Relaxed surfaces of Rb3BaIO6 (R-3c)

Miller indices refer to the conventional cell with roughly a = 10.8 Å, c = 13.1 Å. A slab's termination, or an adsorbate's site, needn't be the most stable one. Unless it was free, the lattice is the bulk crystal's, which may come from another functional.

A (10-14) slab (8 Ba, 8 I, 48 O and 24 Rb atoms), relaxed in r2SCAN with the first 34 atoms held:
88
Lattice="10.7636 0 0 0 13.1773 0 0 0 28.1877" pbc="T T F"
Rb 1.934 4.563 11.919
Rb 8.83 11.152 11.919
O 6.923 4.924 12.019
O 3.841 11.513 12.019
O 4.497 5.997 12.397
O 6.266 12.586 12.397
Ba 0 1.134 13.031
Rb 3.867 1.134 13.031
I 5.382 4.428 13.031
Ba 0 7.722 13.031
Rb 6.896 7.722 13.031
I 5.382 11.017 13.031
O 6.266 2.859 13.666
O 4.497 9.448 13.666
O 3.841 3.932 14.044
O 6.923 10.521 14.044
Rb 8.83 4.293 14.144
Rb 1.934 10.881 14.144
O 6.039 5.377 14.552
O 0.657 5.683 14.607
O 4.725 11.966 14.552
O 10.107 12.271 14.607
Rb 7.315 0.178 15.016
Rb 3.448 6.767 15.016
O 1.541 0.539 15.116
O 9.223 7.127 15.116
O 9.879 1.612 15.494
O 0.884 8.2 15.494
I 0 0.043 16.128
Rb 1.514 3.337 16.128
Ba 5.382 3.337 16.128
I 0 6.631 16.128
Ba 5.382 9.926 16.128
Rb 9.249 9.926 16.128
Rb 8.763 0.256 8.099
Rb 2.001 6.844 8.099
O 0.701 1.225 8.571
O 10.063 7.814 8.571
O 5.85 0.614 9.001
Rb 3.36 2.159 8.975
O 4.914 7.202 9.001
Rb 7.403 8.748 8.975
O 9.275 2.757 9.11
O 1.489 9.346 9.11
O 1.03 3.763 9.459
O 9.734 10.351 9.459
Ba 5.582 5.256 9.792
Ba 5.181 11.845 9.792
Rb 9.508 5.421 9.906
Rb 1.256 12.01 9.906
I 0.066 2.249 9.986
I 10.698 8.837 9.986
O 9.897 0.672 10.68
O 0.867 7.261 10.68
O 1.591 1.669 11.08
Rb 7.272 1.933 11.072
O 9.173 8.258 11.08
Rb 3.491 8.521 11.072
O 4.711 3.469 11.545
O 6.052 10.058 11.545
O 10.211 3.185 11.6
O 0.553 9.773 11.6
O 9.828 5.093 16.883
O 0.935 11.682 16.883
Rb 7.255 6.51 17.048
Rb 3.509 13.098 17.048
O 1.431 6.12 17.284
O 9.332 12.708 17.284
O 6.069 1.12 17.534
O 4.695 7.709 17.534
O 0.684 1.031 17.663
O 10.08 7.619 17.663
Rb 8.788 2.333 17.958
Rb 1.976 8.922 17.958
O 3.953 2.725 18.284
O 6.81 9.314 18.284
O 6.391 3.641 18.643
O 4.373 10.23 18.643
I 5.531 1.957 19.111
I 5.233 8.546 19.111
Ba 10.428 5.817 19.158
Ba 0.335 12.406 19.158
Rb 4.274 5.287 19.654
Rb 6.489 11.876 19.654
O 4.489 0.567 19.77
O 6.275 7.156 19.77
O 7.04 1.439 20.077
O 3.724 8.027 20.077

A (10-11) slab (4 Ba, 4 I, 24 O and 12 Rb atoms), relaxed in r2SCAN with the first 16 atoms held:
44
Lattice="7.6018 0 0 -0.0186 7.6017 0 0 0 30.1445" pbc="T T F"
Rb 1.873 4.615 12.931
O 5.794 0.37 13.221
O 0.519 1.772 13.375
I 7.565 7.583 13.762
O 7.027 5.792 14.149
O 1.752 7.195 14.303
Rb 5.673 2.949 14.593
O 7.191 0.518 15.552
Ba 1.873 1.877 15.662
Rb 4.592 6.748 15.662
O 3.226 4.164 15.773
Rb 0.791 5.675 16.732
O 4.156 1.984 17.022
O 5.553 4.315 17.176
I 3.764 3.773 17.563
O 1.974 3.231 17.95
Ba 1.634 2.304 7.845
O 3.159 4.551 8.159
Rb 4.978 7.097 8.247
O 0.14 0.689 8.395
O 4.008 2.18 9.185
Rb 0.843 5.912 9.369
O 5.536 4.487 9.524
I 3.735 3.943 9.843
O 1.923 3.421 10.235
O 3.398 5.711 10.563
Rb 6.731 1.991 10.713
Rb 2.813 0.894 11.596
O 4.261 3.416 11.621
Ba 5.635 5.668 11.876
O 0.348 7.036 11.996
O 3.331 5.548 18.106
Rb 6.784 1.936 18.215
O 0.358 7.115 19.316
O 4.341 3.421 19.375
Ba 5.515 5.831 19.37
Rb 3.047 0.901 19.582
Rb 1.824 4.355 20.574
O 5.916 0.417 20.895
O 0.603 1.697 21.072
I 0.121 7.475 21.112
O 7.054 5.722 21.503
O 1.794 6.999 21.703
Rb 5.896 2.994 21.923
